Relaxed structures: I-42d CuPN2(101) on Fd-3m Si(100)

4 cells of CuPN2(101) on 5 of Si(100), with [010] along [01-3]; the film is strained by −3.1% and −3.5% in the plane and +2.6% along its normal. The learned potential PET-MAD placed the film on the substrate, for up to three pairs of terminations. DFT then relaxed up to 6 Å on each side of the interface, with the rest of the substrate held and the rest of the film rigid, and the same atoms of each slab alone.

The interface (40 Cu, 10 H, 80 N, 40 P and 85 Si atoms), relaxed in r2SCAN+rVV10:
255
Lattice="3.8403 7.6806 0 -7.6806 3.8403 0 0 0 57.6" pbc="T T F"
H -1.918 1.659 6.883
H -5.758 5.5 6.883
H -1.918 5.5 6.883
H 1.923 5.5 6.883
H -1.918 9.34 6.883
H -5.766 3.691 8.033
H -1.926 3.691 8.033
H -5.766 7.531 8.033
H -1.926 7.531 8.033
H 1.915 7.531 8.033
Si -1.92 2.223 8.257
Si -5.761 6.063 8.257
Si -1.92 6.063 8.257
Si 1.92 6.063 8.257
Si -1.92 9.904 8.257
Si -0.001 1.895 9.548
Si -3.842 5.736 9.548
Si -0.001 5.736 9.548
Si -3.842 9.576 9.548
Si -0.001 9.576 9.548
Si -3.84 3.818 10.905
Si 0 3.818 10.905
Si -3.84 7.658 10.905
Si 0 7.658 10.905
Si -3.84 11.498 10.905
Si -5.761 3.842 12.261
Si -1.921 3.842 12.261
Si 1.92 3.842 12.261
Si -1.921 7.683 12.261
Si 1.92 7.683 12.261
Si -1.92 1.92 13.615
Si -5.76 5.76 13.615
Si -1.92 5.76 13.615
Si 1.92 5.76 13.615
Si -1.92 9.601 13.615
Si -3.84 1.92 14.973
Si 0 1.92 14.973
Si -3.84 5.76 14.973
Si 0 5.76 14.973
Si -3.84 9.601 14.973
Si 0 0 16.331
Si -3.84 3.84 16.331
Si 0 3.84 16.331
Si -3.84 7.681 16.331
Si 0 7.681 16.331
Si -5.76 3.84 17.688
Si -1.92 3.84 17.688
Si 1.92 3.84 17.688
Si -1.92 7.681 17.688
Si 1.92 7.681 17.688
Si -1.92 1.92 19.046
Si -5.76 5.76 19.046
Si -1.92 5.76 19.046
Si 1.92 5.76 19.046
Si -1.92 9.601 19.046
Si -3.84 1.92 20.404
Si 0 1.92 20.404
Si -3.84 5.76 20.404
Si 0 5.76 20.404
Si -3.84 9.601 20.404
Si 0 0 21.762
Si -3.84 3.84 21.762
Si 0 3.84 21.762
Si -3.84 7.681 21.762
Si 0 7.681 21.762
Si -5.76 3.84 23.119
Si -1.92 3.84 23.119
Si 1.92 3.84 23.119
Si -1.92 7.681 23.119
Si 1.92 7.681 23.119
Si -1.92 1.92 24.477
Si -5.76 5.76 24.477
Si -1.92 5.76 24.477
Si 1.92 5.76 24.477
Si -1.92 9.601 24.477
Si -3.855 5.737 25.795
Si -0.002 9.531 25.84
Si -3.851 9.621 25.834
Si 0.015 1.951 25.851
Si 0.024 5.758 25.852
Si -3.847 3.8 27.106
Si -3.901 7.662 27.124
Si -0.022 0.023 27.203
Si 0.129 3.87 27.237
Si 0.023 7.629 27.283
Si -1.889 3.803 28.364
Si -5.736 3.869 28.5
Si -2.015 7.602 28.482
Si -5.646 7.667 28.732
Si 1.961 7.725 28.685
Si -2.467 9.612 29.61
Si -1.693 2.062 29.847
Si -2.316 5.61 29.751
Si -5.318 5.667 29.936
Si -4.794 9.565 29.957
Cu 0.78 6.627 30.433
Cu 0.35 2.733 30.736
N -3.023 2.289 30.95
Cu -3.812 4.222 31.021
N -1.089 6.023 30.96
Cu -1.845 7.973 31.068
N -5.5 3.805 32.138
N -3.629 7.61 32.137
N 1.218 7.611 32.211
N -0.637 3.757 32.254
P -6.147 5.29 32.315
P -4.342 9.074 32.252
P 0.658 9.135 32.303
P -1.248 5.248 32.39
N -0.951 9.023 32.736
N -2.84 5.18 32.817
N 0.017 1.328 32.91
N 1.873 5.165 32.938
P -1.825 10.311 33.246
P -3.704 6.481 33.299
P -0.837 2.614 33.385
P 1.078 6.494 33.373
N -3.402 9.907 33.362
N -5.269 6.059 33.492
N -2.405 2.193 33.566
N -0.49 6.08 33.575
Cu -3.258 3.877 34.346
Cu -1.337 7.783 34.323
Cu 1.575 3.837 34.396
Cu 3.512 7.659 34.365
N -5.147 3.133 34.764
N -3.191 7.013 34.798
N 1.614 7.029 34.845
N -0.31 3.163 34.852
Cu -5.664 5.067 35.213
Cu -3.756 8.955 35.165
Cu -0.893 5.063 35.262
Cu 1.003 8.923 35.257
N -2.706 4.756 36.146
N -0.787 8.595 36.148
N 0.19 0.913 36.156
N 2.115 4.761 36.16
P -0.427 2.41 36.287
P -3.308 6.264 36.26
P 1.494 6.258 36.279
P -1.393 10.102 36.251
N -1.978 2.325 36.784
N -4.858 6.166 36.784
N -0.058 6.166 36.784
N -2.938 10.006 36.784
P -2.823 3.61 37.312
P -5.703 7.45 37.312
P -0.903 7.45 37.312
P -3.783 11.291 37.312
N -4.391 3.212 37.432
N 0.409 3.211 37.432
N -2.471 7.052 37.432
N 2.329 7.052 37.432
Cu -5.2 4.859 38.337
Cu -0.399 4.859 38.337
Cu -3.28 8.699 38.337
Cu 1.521 8.699 38.337
N -7.055 4.13 38.768
N -2.254 4.13 38.768
N -5.135 7.97 38.768
N -0.334 7.97 38.768
Cu 0.052 2.209 39.2
Cu -2.829 6.049 39.2
Cu 1.972 6.049 39.2
Cu -0.908 9.889 39.2
N -1.75 1.884 40.112
N -4.631 5.724 40.112
N 0.17 5.724 40.112
N -2.71 9.565 40.112
P -2.366 3.382 40.231
P -5.246 7.222 40.231
P -0.446 7.222 40.231
P -3.326 11.063 40.231
N -3.913 3.293 40.734
N 0.887 3.293 40.734
N -1.993 7.133 40.734
N 2.807 7.133 40.734
P -4.758 4.578 41.263
P 0.042 4.578 41.263
P -2.838 8.418 41.263
P 1.962 8.418 41.263
N -6.327 4.179 41.383
N -1.526 4.179 41.383
N -4.407 8.02 41.383
N 0.394 8.02 41.383
Cu 0.545 1.986 42.287
Cu -2.335 5.827 42.287
Cu 2.466 5.826 42.287
Cu -0.415 9.667 42.287
N -1.31 1.257 42.719
N -4.19 5.097 42.719
N 0.611 5.097 42.719
N -2.27 8.938 42.719
Cu -1.884 3.177 43.151
Cu -4.764 7.017 43.151
Cu 0.036 7.017 43.151
Cu -2.844 10.857 43.151
N -3.686 2.852 44.063
N 1.115 2.852 44.063
N -1.765 6.692 44.063
N 3.035 6.692 44.063
P -4.301 4.35 44.182
P 0.499 4.35 44.182
P -2.381 8.19 44.182
P 2.419 8.19 44.182
N -5.849 4.261 44.685
N -1.048 4.261 44.685
N -3.929 8.101 44.685
N 0.872 8.101 44.685
P -1.899 5.549 45.221
P -6.695 5.55 45.232
P -4.775 9.391 45.232
P 0.021 9.389 45.221
N -0.587 1.299 45.338
N -3.469 5.138 45.341
N 1.333 5.139 45.338
N -1.549 8.978 45.341
Cu -1.407 2.938 46.233
Cu -4.309 6.79 46.242
Cu 0.513 6.779 46.233
Cu -2.388 10.63 46.242
N -3.259 2.256 46.639
N -1.339 6.096 46.639
N -6.165 6.09 46.67
N -4.245 9.931 46.67
Cu -3.882 4.133 47.178
Cu 0.947 4.159 47.153
Cu -1.962 7.973 47.178
Cu 2.867 8 47.153
N -5.687 3.803 47.925
N -0.873 3.824 47.932
N -3.767 7.643 47.925
N 1.047 7.664 47.932
P -1.493 5.334 48.13
P 0.427 9.174 48.13
P -6.239 5.309 48.176
P -4.318 9.149 48.176
N -3.031 5.23 48.545
N -1.111 9.07 48.545
N -0.133 1.389 48.64
N 1.787 5.229 48.64
N -2.595 2.334 49.243
P -1.005 2.717 49.206
N -0.674 6.175 49.243
P 0.915 6.557 49.206
N -5.394 6.081 49.299
P -3.782 6.533 49.29
N -3.474 9.921 49.299
P -1.862 10.373 49.29
Cu 1.252 3.76 49.981
Cu 3.172 7.6 49.981
N -0.481 3.139 50.644
N 1.439 6.979 50.644
Cu -0.754 4.971 50.761
Cu 1.166 8.811 50.761

The strained slab of I-42d CuPN2(101) alone (40 Cu, 80 N and 40 P atoms), relaxed in r2SCAN+rVV10:
160
Lattice="3.8403 7.6806 0 -7.6806 3.8403 0 0 0 33.6" pbc="T T F"
Cu -1.559 3.041 6.71
Cu 0.361 6.882 6.709
N -3.142 2.116 6.892
N -1.221 5.957 6.892
Cu -3.757 3.882 7.475
Cu -1.837 7.722 7.475
N -5.559 3.76 8.22
N -3.639 7.6 8.22
N -0.647 3.752 8.269
P -6.159 5.306 8.25
P -1.271 5.256 8.326
N 1.274 7.592 8.269
P -4.239 9.146 8.25
P 0.649 9.097 8.326
N -2.866 5.151 8.855
N -0.946 8.992 8.855
N 0.023 1.301 8.961
N 1.943 5.141 8.961
P -0.814 2.592 9.395
P 1.106 6.433 9.395
P -3.728 6.46 9.35
P -1.808 10.3 9.35
N -2.393 2.171 9.595
N -5.274 6.003 9.58
N -0.473 6.011 9.595
N -3.354 9.843 9.58
Cu -3.204 3.85 10.389
Cu 1.627 3.797 10.383
Cu 3.547 7.637 10.383
Cu -1.284 7.69 10.389
N -5.097 3.143 10.859
N -0.309 3.161 10.885
N -3.177 6.984 10.859
N 1.612 7.001 10.885
Cu -5.684 5.061 11.249
Cu -3.764 8.901 11.249
Cu -0.911 5.071 11.273
Cu 1.01 8.912 11.273
N 0.193 0.894 12.198
N -2.691 4.737 12.205
N 2.113 4.735 12.198
N -0.77 8.577 12.205
P -0.418 2.403 12.322
P -3.297 6.243 12.317
P 1.502 6.243 12.322
P -1.377 10.083 12.317
N -1.967 2.305 12.838
N -4.847 6.145 12.838
N -0.046 6.145 12.838
N -2.927 9.985 12.838
P -2.811 3.59 13.366
P -5.691 7.43 13.366
P -0.891 7.43 13.366
P -3.771 11.27 13.366
N -4.38 3.191 13.486
N 0.421 3.191 13.486
N -2.46 7.031 13.486
N 2.341 7.031 13.486
Cu -5.188 4.838 14.39
Cu -0.388 4.838 14.39
Cu -3.268 8.679 14.39
Cu 1.532 8.679 14.39
N -7.043 4.109 14.822
N -2.243 4.109 14.822
N -5.123 7.949 14.822
N -0.323 7.949 14.822
Cu 0.063 2.188 15.254
Cu -2.817 6.029 15.254
Cu 1.983 6.029 15.254
Cu -0.897 9.869 15.254
N -1.739 1.864 16.166
N -4.619 5.704 16.166
N 0.181 5.704 16.166
N -2.699 9.544 16.166
P -2.354 3.362 16.285
P -5.235 7.202 16.285
P -0.434 7.202 16.285
P -3.315 11.042 16.285
N -3.902 3.272 16.788
N 0.898 3.272 16.788
N -1.982 7.113 16.788
N 2.819 7.113 16.788
P -4.747 4.557 17.317
P 0.054 4.557 17.317
P -2.826 8.398 17.317
P 1.974 8.398 17.317
N -6.315 4.159 17.437
N -1.515 4.159 17.437
N -4.395 7.999 17.437
N 0.405 7.999 17.437
Cu 0.557 1.966 18.341
Cu -2.323 5.806 18.341
Cu 2.477 5.806 18.341
Cu -0.403 9.646 18.341
N -1.298 1.236 18.773
N -4.178 5.077 18.773
N 0.622 5.077 18.773
N -2.258 8.917 18.773
Cu -1.872 3.156 19.204
Cu -4.752 6.996 19.204
Cu 0.048 6.996 19.204
Cu -2.832 10.837 19.204
N -3.674 2.831 20.116
N 1.126 2.831 20.116
N -1.754 6.672 20.116
N 3.046 6.672 20.116
P -4.29 4.329 20.235
P 0.511 4.329 20.235
P -2.37 8.169 20.235
P 2.431 8.169 20.235
N -5.837 4.24 20.739
N -1.037 4.24 20.739
N -3.917 8.08 20.739
N 0.883 8.08 20.739
P -6.684 5.53 21.286
P -1.887 5.528 21.275
P -4.764 9.37 21.286
P 0.033 9.369 21.275
N -0.576 1.278 21.392
N -3.458 5.117 21.395
N 1.344 5.118 21.392
N -1.537 8.958 21.395
Cu -1.396 2.918 22.287
Cu -4.297 6.769 22.296
Cu 0.524 6.758 22.287
Cu -2.377 10.609 22.296
N -3.247 2.235 22.693
N -6.153 6.07 22.724
N -1.327 6.075 22.693
N -4.233 9.91 22.724
Cu -3.87 4.112 23.232
Cu 0.959 4.139 23.207
Cu -1.95 7.953 23.232
Cu 2.879 7.979 23.207
N -5.675 3.783 23.979
N -0.861 3.804 23.986
N -3.755 7.623 23.979
N 1.059 7.644 23.986
P -6.227 5.288 24.229
P -1.481 5.313 24.184
P -4.307 9.128 24.229
P 0.439 9.154 24.184
N -3.02 5.21 24.599
N -1.1 9.05 24.599
N -0.122 1.368 24.694
N 1.799 5.208 24.694
N -2.583 2.314 25.297
P -0.994 2.697 25.259
N -0.663 6.154 25.297
P -3.771 6.513 25.344
P 0.926 6.537 25.259
P -1.85 10.353 25.344
N -5.382 6.06 25.352
N -3.462 9.9 25.352
Cu 1.264 3.74 26.035
Cu 3.184 7.58 26.035
N -0.47 3.118 26.698
N 1.45 6.959 26.698
Cu -0.742 4.95 26.815
Cu 1.178 8.79 26.815
